Relaxed surfaces of PdBi (P63/mmc)

Miller indices refer to the conventional cell with roughly a = 4.3 Å, c = 5.7 Å. A slab's termination, or an adsorbate's site, needn't be the most stable one. Unless it was free, the lattice is the bulk crystal's, which may come from another functional.

A (11-21) slab (14 Bi and 14 Pd atoms), relaxed in r2SCAN+rVV10 with the first 10 atoms held:
28
Lattice="7.1175 0 0 3.3221 6.2947 0 0 0 27.8867" pbc="T T F"
Bi 4.469 4.125 11.706
Pd 1.028 0.62 12.203
Bi 8.028 3.41 12.7
Pd 3.322 2.003 13.197
Bi 5.734 0.596 13.695
Pd 5.616 3.386 14.192
Bi 5.497 6.176 14.689
Pd 7.909 4.769 15.187
Bi 3.204 3.362 15.684
Pd 10.203 6.152 16.181
Pd 3.469 5.996 7.688
Bi 5.889 4.911 7.773
Pd 2.312 1.305 8.417
Bi 9.149 4.015 8.658
Pd 4.543 2.889 9.194
Bi 6.933 1.364 9.737
Pd 6.832 4.184 10.283
Bi 3.508 0.665 10.736
Pd 9.209 5.439 11.165
Bi 6.74 2.63 16.66
Pd 2.03 1.332 17.178
Bi 7.762 6.161 17.632
Pd 4.324 2.703 18.179
Bi 4.376 5.513 18.753
Pd 6.735 3.902 19.086
Bi 1.933 2.497 19.757
Pd 9.054 5.316 19.809
Bi 5.71 1.702 20.385
